Relaxed structures: P63/mmc Ho(10-10) on P4/mmm TiAl(110)

5 cells of Ho(10-10) on 6 of TiAl(110), with [2-423] along [1-1-2]; the film is strained by −0.3% and −2.6% in the plane and +0.9% along its normal. The learned potential PET-MAD placed the film on the substrate, for up to three pairs of terminations. DFT then relaxed up to 6 Å on each side of the interface, with the rest of the substrate held and the rest of the film rigid, and the same atoms of each slab alone.

The interface (Al36Ho40Ti36), relaxed in r2SCAN+rVV10:
112
Lattice="3.9686 8.1226 0 -7.9371 8.1226 0 0 0 35.84" pbc="T T F"
Al -0.003 2.028 6.571
Ti -1.988 4.061 6.57
Ti 1.981 4.061 6.57
Al -3.971 6.089 6.571
Al -0.003 6.089 6.571
Ti -5.957 8.122 6.57
Ti -1.988 8.122 6.57
Ti 1.981 8.122 6.57
Al -3.971 10.15 6.571
Al -0.003 10.151 6.571
Ti -1.988 12.183 6.57
Al -3.971 14.212 6.571
Ti -3.968 4.059 8.539
Ti 0.001 4.059 8.539
Al -1.984 6.09 8.503
Al 1.984 6.09 8.503
Ti -7.936 8.121 8.539
Ti -3.968 8.121 8.539
Ti 0.001 8.121 8.539
Al -5.953 10.152 8.503
Al -1.984 10.152 8.503
Al 1.984 10.152 8.503
Ti -3.968 12.182 8.539
Al -1.985 14.213 8.503
Al -0.001 2.03 10.503
Ti -1.985 4.061 10.507
Ti 1.984 4.061 10.507
Al -3.97 6.091 10.503
Al -0.001 6.091 10.503
Ti -5.953 8.122 10.507
Ti -1.985 8.122 10.507
Ti 1.984 8.122 10.507
Al -3.97 10.152 10.503
Al -0.001 10.152 10.503
Ti -1.985 12.184 10.507
Al -3.97 14.213 10.503
Ti 0.001 0.002 12.469
Ti 0 4.039 12.454
Al -1.985 6.091 12.5
Al 1.99 6.093 12.493
Ti -3.971 8.144 12.454
Ti 0.002 8.15 12.466
Al 1.988 10.13 12.48
Al -5.954 10.152 12.492
Al -1.989 10.176 12.48
Ti -3.972 12.181 12.469
Ti -0.004 12.156 12.466
Al -1.992 14.212 12.493
Ti -1.964 3.963 14.423
Al -3.996 6.109 14.43
Al 0.026 6.073 14.43
Ti -2.006 8.222 14.422
Al 0.011 2.006 14.54
Ti 1.971 4.055 14.453
Ti -5.943 8.127 14.454
Ti 1.986 8.129 14.487
Al -3.983 10.176 14.54
Al -0.001 10.154 14.509
Ti -1.989 12.177 14.489
Al -3.97 14.214 14.507
Al -1.984 6.093 16.065
Ti -3.812 4.103 16.402
Ti -0.157 8.084 16.399
Al -5.956 10.152 16.423
Al 1.942 6.04 16.476
Al -5.913 6.142 16.478
Al 2.027 10.083 16.529
Al -2.03 10.221 16.529
Ti -3.994 12.252 16.515
Ti -3.947 16.174 16.516
Ti -0.066 4.059 16.565
Ti -3.905 8.123 16.565
Ho 1.41 7.863 18.765
Ho -1.43 12.431 18.765
Ho 0.288 1.546 18.943
Ho -1.994 6.082 18.872
Ho -4.273 10.635 18.944
Ho -3.977 14.212 19.373
Ho -2.448 2.982 19.603
Ho 0.935 4.589 19.63
Ho -4.923 7.586 19.621
Ho -1.545 9.185 19.6
Ho 2.775 8.52 21.744
Ho -2.794 11.777 21.744
Ho -3.61 5.292 21.787
Ho -0.38 6.885 21.788
Ho -5.962 10.148 21.793
Ho -0.794 3.661 22.691
Ho -3.196 8.514 22.693
Ho -0.01 10.149 22.718
Ho 2.384 5.28 22.756
Ho -6.373 6.895 22.754
Ho 0.387 1.214 24.839
Ho -1.994 6.088 24.839
Ho 1.18 7.713 24.839
Ho -4.376 10.961 24.839
Ho -1.201 12.586 24.839
Ho -2.392 2.839 25.953
Ho 0.783 4.464 25.953
Ho -4.773 7.713 25.953
Ho -1.598 9.338 25.953
Ho -3.979 14.211 25.953
Ho -3.588 5.268 27.928
Ho -0.413 6.893 27.928
Ho 2.762 8.517 27.928
Ho -5.969 10.142 27.928
Ho -2.794 11.766 27.928
Ho -0.81 3.646 29.094
Ho 2.365 5.271 29.094
Ho -6.366 6.895 29.094
Ho -3.191 8.52 29.094
Ho -0.016 10.144 29.094

The strained slab of P63/mmc Ho(10-10) alone (Ho40), relaxed in r2SCAN+rVV10:
40
Lattice="3.9686 8.1226 0 -7.9371 8.1226 0 0 0 24" pbc="T T F"
Ho 0.384 1.216 6.862
Ho -1.998 6.092 6.862
Ho 1.177 7.716 6.862
Ho -4.378 10.963 6.862
Ho -1.204 12.589 6.862
Ho -2.394 2.842 8.016
Ho 0.78 4.466 8.016
Ho -4.776 7.715 8.017
Ho -1.601 9.34 8.017
Ho -3.983 14.213 8.016
Ho -3.585 5.278 9.873
Ho -0.41 6.903 9.872
Ho 2.765 8.528 9.872
Ho -5.966 10.152 9.873
Ho -2.791 11.777 9.873
Ho -0.807 3.654 10.978
Ho 2.367 5.279 10.978
Ho -6.363 6.903 10.978
Ho -3.188 8.527 10.978
Ho -0.013 10.152 10.978
Ho 0.385 1.219 13.079
Ho -1.996 6.092 13.079
Ho 1.179 7.717 13.079
Ho -4.377 10.966 13.079
Ho -1.202 12.59 13.079
Ho -2.393 2.844 14.194
Ho 0.782 4.468 14.194
Ho -4.774 7.717 14.194
Ho -1.599 9.342 14.194
Ho -3.98 14.215 14.194
Ho -3.59 5.272 16.168
Ho -0.415 6.897 16.168
Ho 2.76 8.521 16.168
Ho -5.971 10.146 16.168
Ho -2.796 11.77 16.168
Ho -0.811 3.65 17.335
Ho 2.364 5.275 17.335
Ho -6.367 6.899 17.335
Ho -3.192 8.524 17.335
Ho -0.017 10.148 17.335
